Relaxed point defects in WMgSiN4 (I-4)

Each is one defect in a periodic cell, named by the atoms that it adds and removes. Nearby atoms may have rearranged, and its site needn't be the most stable one. Unless it was free, the lattice is the bulk crystal's, which may come from another functional.

Ga in place of one Mg atom (GaMg7N32Si8W8, charge -1), loosely relaxed in r2SCAN:
56
Lattice="-9.5727 0 0 0 -9.5727 0 -4.7864 -4.7864 8.1779" pbc="T T T"
W -9.562 -9.58 0.041
Mg -7.183 -7.191 0.01
Mg -2.392 -7.179 0.004
W -9.567 -4.791 0.013
Mg -7.176 -2.41 0.022
Mg -2.382 -2.398 0.004
W -4.773 -0.008 0.005
N -8.719 -8.259 1.042
N -3.925 -8.263 1.007
N -5.631 -6.106 0.987
N -0.867 -6.105 1.006
N -8.707 -3.485 1.009
N -3.924 -3.483 0.988
N -5.634 -1.326 1.013
N -0.85 -1.33 1.042
Si -4.78 -7.177 2.046
Si -4.778 -2.418 2.048
Si -9.581 -7.162 2.069
Si -9.567 -2.431 2.071
N -8.408 -11.173 3.035
N -10.729 -8.002 3.04
N -3.7 -11.124 3.074
N -5.865 -8.047 3.061
N -8.524 -6.316 3.121
N -3.727 -6.31 3.095
N -10.622 -3.278 3.124
N -5.834 -3.291 3.088
Ga -9.576 -9.582 4.115
Mg -4.781 -9.581 4.056
W -7.142 -7.151 4.089
W -2.406 -7.166 4.109
Mg -9.57 -4.795 4.142
Mg -4.779 -4.797 4.09
W -7.141 -2.416 4.1
W -2.409 -2.428 4.104
N -6.297 -10.627 5.078
N -3.266 -8.534 5.08
N -7.975 -8.416 5.15
N -11.104 -5.879 5.135
N -6.283 -5.839 5.1
N -3.278 -3.753 5.105
N -8.027 -3.71 5.124
N -11.165 -10.749 5.175
Si -11.997 -9.591 6.137
Si -7.146 -9.57 6.126
Si -7.157 -4.791 6.145
Si -11.978 -4.802 6.153
N -8.251 -10.431 7.147
N -10.889 -13.513 7.186
N -6.093 -13.514 7.209
N -13.054 -10.453 7.196
N -10.897 -8.732 7.163
N -6.094 -8.715 7.194
N -13.046 -5.657 7.21
N -8.249 -5.653 7.174
W -9.562 -9.575 8.157

Ga in place of one Mg atom (GaMg15N64Si16W16, charge +1), relaxed in r2SCAN:
112
Lattice="0 -9.5727 -8.1779 -9.5727 0 -8.1779 9.5727 0 -8.1779" pbc="T T T"
N -0.988 -8.144 -21.425
W -2.358 -7.194 -20.466
Mg -4.788 -9.57 -20.436
W 2.379 -7.215 -20.424
N 1.428 -8.585 -19.465
N -3.216 -8.477 -19.454
N -1.534 -5.886 -19.443
Si -2.344 -9.534 -18.389
Si -2.391 -4.799 -18.399
Si 2.382 -4.792 -18.393
N -6.08 -8.724 -17.386
N 3.437 -8.718 -17.401
N -3.472 -5.648 -17.358
N -1.304 -3.942 -17.363
N -1.295 -8.685 -17.329
N 1.306 -5.633 -17.337
W 4.766 -9.567 -16.384
Mg -2.391 -7.162 -16.32
Mg 2.391 -7.177 -16.341
W 0.005 -4.766 -16.327
N -8.684 -8.277 -15.383
N 5.634 -8.266 -15.376
N -5.649 -6.101 -15.354
N -3.924 -3.471 -15.354
N -0.889 -1.295 -15.383
N -3.941 -8.269 -15.348
N 0.867 -8.262 -15.326
N -0.85 -6.08 -15.325
N 3.935 -6.097 -15.341
N 0.855 -3.437 -15.311
Si -9.533 -7.228 -14.324
Si -4.799 -7.181 -14.313
Si 0.006 -7.175 -14.299
Si 4.793 -7.19 -14.319
Si -4.773 -2.391 -14.313
Si -0.039 -2.345 -14.324
N -5.886 -8.038 -13.269
N -1.085 -8.03 -13.272
N 3.718 -8.034 -13.269
N -8.477 -6.357 -13.258
N -3.717 -6.324 -13.277
N 1.09 -6.317 -13.268
N 5.9 -6.346 -13.287
N -5.856 -3.249 -13.278
N -1.096 -3.216 -13.259
N 3.673 -3.226 -13.288
N -3.687 -1.535 -13.268
N 0.987 -1.428 -13.247
W -2.398 -7.171 -12.269
W 2.401 -7.175 -12.264
Mg -4.787 -4.786 -12.253
Mg -0.003 -4.787 -12.276
Mg 4.786 -4.786 -12.281
W -7.175 -2.401 -12.269
W 2.358 -2.378 -12.288
W 7.172 -2.398 -12.264
Ga -0.001 0.001 -12.267
Mg 4.787 -0.003 -12.258
W -2.379 -2.358 -12.246
N -3.257 -8.482 -11.265
N 1.541 -8.488 -11.262
N -1.538 -5.854 -11.266
N 3.249 -5.855 -11.257
N -8.035 -3.718 -11.266
N 1.534 -3.686 -11.265
N 6.323 -3.717 -11.256
N -6.316 -1.09 -11.265
N 3.216 -1.095 -11.276
N -1.428 -0.988 -11.287
N -6.346 -5.9 -11.246
N -3.227 -3.673 -11.246
Si -2.397 -9.566 -10.236
Si -2.382 -4.78 -10.215
Si 2.391 -4.773 -10.221
Si 2.345 -0.038 -10.211
N -1.31 -8.706 -9.207
N -3.476 -5.637 -9.193
N 1.303 -5.631 -9.186
N -6.097 -3.935 -9.192
N -1.307 -3.939 -9.158
N 3.471 -3.925 -9.18
N -8.263 -0.866 -9.208
N -3.437 -0.854 -9.224
N 1.296 -0.887 -9.151
N 6.08 -0.849 -9.209
Mg -2.395 -7.181 -8.193
Mg 2.41 -7.181 -8.215
W -4.786 -4.786 -8.178
W 4.786 -4.786 -8.178
Mg -7.178 -2.391 -8.192
Mg -2.392 -2.395 -8.163
Mg 7.162 -2.391 -8.215
W -4.766 -0.005 -8.206
W -0.005 -4.806 -8.149
Mg 2.391 -2.41 -8.141
W 0 0 -8.146
N -3.935 -3.475 -7.163
N -5.634 -1.307 -7.198
N 3.941 -1.303 -7.17
N -0.855 -6.136 -7.133
N 0.849 -3.492 -7.148
N -0.867 -1.31 -7.148
Si -4.792 -2.382 -6.141
Si -0.006 -2.397 -6.121
N -1.09 -3.256 -5.091
N -3.718 -1.539 -5.09
N 1.085 -1.542 -5.094
Mg 0.002 -4.786 -4.098
Mg 0 0 -4.089
N -1.542 -1.084 -3.084
Si 2.397 -0.006 -2.057
W 0 0 -0.031

Ga in place of one Mg atom (GaMg15N64Si16W16, atomic moments summing to 0.8 μB), loosely relaxed in r2SCAN:
112
Lattice="0 -9.5727 -8.1779 -9.5727 0 -8.1779 9.5727 0 -8.1779" pbc="T T T"
Si 0.021 -7.205 -22.479
N -1.018 -8.121 -21.421
W -2.371 -7.181 -20.457
W 2.393 -7.201 -20.433
N 1.448 -8.555 -19.47
N -3.232 -8.492 -19.461
N -1.53 -5.87 -19.438
Si -2.362 -9.552 -18.411
Si -2.385 -4.789 -18.395
N -6.086 -8.723 -17.374
N -1.301 -8.699 -17.354
N 3.447 -8.713 -17.396
N -3.469 -5.643 -17.356
N -1.304 -3.93 -17.354
N 1.311 -5.63 -17.348
W 4.769 -9.563 -16.375
Mg -7.169 -7.185 -16.367
Mg 2.391 -7.175 -16.355
W 0 -9.572 -16.347
Mg -2.385 -7.171 -16.341
W 0.009 -4.768 -16.334
N -8.699 -8.268 -15.356
N -3.928 -8.267 -15.357
N 5.633 -8.259 -15.36
N -5.641 -6.103 -15.35
N -0.873 -1.301 -15.356
N 0.865 -8.261 -15.341
N -0.848 -6.087 -15.335
N 3.926 -6.094 -15.345
N -3.93 -3.468 -15.35
N 0.864 -3.447 -15.316
Si -4.788 -7.189 -14.314
Si 0.006 -7.179 -14.305
Si 4.786 -7.177 -14.312
Si -0.022 -2.365 -14.3
N -5.868 -8.046 -13.272
N -1.079 -8.038 -13.274
N 3.709 -8.034 -13.27
N -8.493 -6.334 -13.254
N -3.704 -6.328 -13.282
N 1.087 -6.322 -13.269
N 5.874 -6.327 -13.273
N -5.867 -3.244 -13.281
N -1.079 -3.237 -13.252
N 3.7 -3.245 -13.272
N -3.704 -1.526 -13.274
N 1.017 -1.449 -13.243
Mg 4.784 -9.571 -12.263
W -2.39 -7.176 -12.269
W 2.398 -7.179 -12.262
Mg -4.786 -4.786 -12.273
Mg -0.002 -4.788 -12.269
Mg 4.787 -4.786 -12.262
W -2.393 -2.369 -12.255
W 2.371 -2.39 -12.281
W 7.177 -2.392 -12.262
Ga 0 0.001 -12.265
N -3.251 -8.485 -11.262
N 1.538 -8.49 -11.255
N -6.326 -5.873 -11.261
N -1.536 -5.863 -11.261
N -8.035 -3.708 -11.262
N -3.245 -3.698 -11.261
N 1.532 -3.701 -11.261
N 6.326 -3.706 -11.251
N -6.32 -1.085 -11.261
N 3.233 -1.079 -11.283
N -1.447 -1.016 -11.291
N 3.248 -5.864 -11.25
Si -2.396 -9.566 -10.225
Si -7.179 -4.788 -10.223
Si -2.394 -4.784 -10.223
Si 2.385 -4.782 -10.217
Si -7.178 -0.005 -10.225
Si 2.361 -0.019 -10.233
N -1.31 -8.71 -9.191
N -3.478 -5.643 -9.189
N 1.305 -5.642 -9.175
N -6.094 -3.929 -9.189
N -1.31 -3.943 -9.172
N 3.469 -3.929 -9.179
N -8.262 -0.861 -9.19
N -3.447 -0.859 -9.216
N 1.302 -0.873 -9.175
N 6.087 -0.849 -9.195
W 0 -9.571 -8.184
Mg -2.397 -7.181 -8.182
W -4.786 -4.785 -8.177
W -0.007 -4.802 -8.157
W 4.787 -4.785 -8.176
Mg -7.175 -2.392 -8.181
Mg -2.39 -2.397 -8.177
Mg 2.386 -2.401 -8.163
Mg 7.172 -2.387 -8.188
W -4.767 -0.008 -8.197
N -3.924 -3.477 -7.166
N 0.85 -3.484 -7.157
N -5.631 -1.312 -7.183
N -0.864 -1.31 -7.163
N 3.93 -1.303 -7.18
N -0.863 -6.123 -7.139
Si -4.787 -2.394 -6.134
Si -0.007 -2.393 -6.127
Si 4.788 -2.382 -6.136
N -1.087 -3.251 -5.09
N -3.709 -1.538 -5.093
N 1.08 -1.534 -5.098
Mg 0.003 -4.785 -4.091
W 2.392 -2.395 -4.092
Mg -4.782 -0.002 -4.086
Mg 0.001 0 -4.086
N -1.536 -1.08 -3.077

Ga in place of one Mg atom (GaMg7N32Si8W8, charge +1), loosely relaxed in HSE06:
56
Lattice="-9.5727 0 0 0 -9.5727 0 -4.7864 -4.7864 8.1779" pbc="T T T"
Mg -2.392 -7.195 0.018
W -9.57 -4.783 0.001
W -4.784 -4.783 0.035
Mg -7.184 -2.377 0.016
N -8.7 -8.273 0.964
N -3.944 -8.27 1.014
N -5.643 -6.092 1.033
N -0.818 -6.109 1.026
N -8.757 -3.459 1.023
N -3.932 -3.474 1.03
N -5.633 -1.298 1.015
N -0.873 -1.293 0.966
Si -9.532 -7.223 2.029
Si -9.616 -2.349 2.03
Si -4.792 -7.191 2.052
Si -4.784 -2.38 2.052
N -3.701 -11.119 3.11
N -8.584 -11.021 3.114
N -10.565 -8.128 3.108
N -5.878 -8.03 3.105
N -8.476 -6.367 3.1
N -3.686 -6.356 3.087
N -10.675 -3.211 3.093
N -5.892 -3.222 3.079
W -7.203 -11.95 4.068
W -11.949 -11.933 4.103
Ga -9.573 -9.571 4.087
Mg -4.787 -9.571 4.113
W -11.933 -7.189 4.069
W -7.192 -7.208 4.107
Mg -9.573 -4.786 4.061
Mg -4.786 -4.786 4.087
N -6.367 -10.668 5.077
N -11.021 -10.558 5.063
N -8.129 -8.58 5.068
N -3.21 -8.467 5.08
N -11.119 -5.871 5.064
N -6.356 -5.887 5.088
N -8.027 -3.693 5.068
N -3.218 -3.678 5.092
Si -7.225 -9.615 6.147
Si -11.925 -9.529 6.145
Si -11.956 -4.79 6.122
Si -7.192 -4.781 6.122
N -6.1 -13.503 7.146
N -13.038 -10.39 7.148
N -13.054 -5.645 7.139
N -10.878 -13.515 7.163
N -8.281 -10.45 7.207
N -6.114 -8.758 7.156
N -10.872 -8.701 7.212
N -8.275 -5.635 7.154
W -4.784 -4.783 8.139
Mg -11.951 -11.961 8.157
Mg -7.195 -7.181 8.158
W -9.57 -4.784 8.174

Ga in place of one Mg atom (GaMg7N32Si8W8, atomic moments summing to 0.8 μB), loosely relaxed in HSE06:
56
Lattice="-9.5727 0 0 0 -9.5727 0 -4.7864 -4.7864 8.1779" pbc="T T T"
Mg -2.392 -7.187 0.011
W -4.783 -4.783 0.022
Mg -7.184 -2.384 0.01
N -8.711 -8.269 0.976
N -3.942 -8.266 1.007
N -5.639 -6.098 1.018
N -0.822 -6.109 1.015
N -8.749 -3.461 1.017
N -3.935 -3.471 1.02
N -5.636 -1.304 1.008
N -0.861 -1.3 0.976
Si -9.546 -7.209 2.044
Si -9.603 -2.363 2.045
Si -4.789 -7.187 2.053
Si -4.789 -2.386 2.054
N -3.711 -11.11 3.101
N -8.56 -11.036 3.108
N -10.592 -8.113 3.101
N -5.871 -8.038 3.094
N -8.489 -6.355 3.105
N -3.7 -6.34 3.087
N -10.667 -3.221 3.096
N -5.881 -3.235 3.082
W -11.964 -11.937 4.101
Ga -9.572 -9.571 4.087
Mg -4.788 -9.571 4.114
W -11.939 -7.176 4.073
W -7.176 -7.199 4.1
Mg -9.575 -4.785 4.062
Mg -4.786 -4.785 4.088
W -7.201 -2.391 4.078
N -6.352 -10.658 5.078
N -11.033 -10.584 5.069
N -8.109 -8.554 5.069
N -3.224 -8.481 5.076
N -11.107 -5.862 5.076
N -6.337 -5.874 5.091
N -8.039 -3.707 5.077
N -3.234 -3.695 5.089
Si -7.209 -9.6 6.131
Si -11.939 -9.543 6.129
Si -11.959 -4.786 6.121
Si -7.187 -4.786 6.122
N -10.883 -13.512 7.169
N -6.104 -13.505 7.159
N -13.038 -10.397 7.154
N -8.273 -10.435 7.194
N -10.878 -8.711 7.199
N -6.114 -8.745 7.163
N -13.049 -5.642 7.151
N -8.27 -5.637 7.163
W -4.783 -4.783 8.149
Mg -11.958 -11.962 8.162
W -14.356 -9.569 8.175
Mg -7.189 -7.18 8.165
W -9.571 -4.785 8.176

Ga in place of one Mg atom (GaMg7N32Si8W8, charge -1), loosely relaxed in HSE06:
56
Lattice="-9.5727 0 0 0 -9.5727 0 -4.7864 -4.7864 8.1779" pbc="T T T"
W -9.567 -9.582 0.039
Mg -7.182 -7.189 0.006
Mg -2.389 -7.178 0.01
W -9.568 -4.793 0.013
Mg -7.174 -2.409 0.021
Mg -2.38 -2.399 0.004
W -4.779 -0.009 0.006
N -8.73 -8.258 1.031
N -3.938 -8.264 1.002
N -5.627 -6.104 0.989
N -0.853 -6.099 1.008
N -8.716 -3.487 1.003
N -3.933 -3.484 0.984
N -5.623 -1.323 1.01
N -0.838 -1.329 1.038
Si -4.784 -7.178 2.045
Si -4.775 -2.415 2.047
Si -9.579 -7.164 2.069
Si -9.56 -2.428 2.069
N -8.392 -11.19 3.037
N -10.746 -7.979 3.034
N -3.701 -11.129 3.081
N -5.864 -8.041 3.068
N -8.516 -6.332 3.124
N -3.734 -6.318 3.097
N -10.624 -3.263 3.121
N -5.832 -3.28 3.087
Ga -9.572 -9.58 4.113
Mg -4.781 -9.582 4.069
W -7.138 -7.155 4.093
W -2.415 -7.16 4.105
Mg -9.568 -4.796 4.129
Mg -4.781 -4.796 4.092
W -7.142 -2.429 4.101
W -2.419 -2.435 4.101
N -6.312 -10.636 5.077
N -3.249 -8.529 5.078
N -11.109 -5.877 5.124
N -6.295 -5.835 5.098
N -3.268 -3.756 5.103
N -8.025 -3.711 5.122
N -11.182 -10.764 5.171
N -7.954 -8.403 5.157
Si -11.99 -9.594 6.134
Si -7.145 -9.571 6.128
Si -7.16 -4.788 6.148
Si -11.974 -4.805 6.152
N -10.89 -13.525 7.192
N -6.095 -13.52 7.214
N -13.054 -10.439 7.195
N -8.25 -10.42 7.157
N -10.895 -8.742 7.169
N -6.091 -8.726 7.199
N -13.047 -5.648 7.211
N -8.252 -5.641 7.181
W -9.567 -9.579 8.158
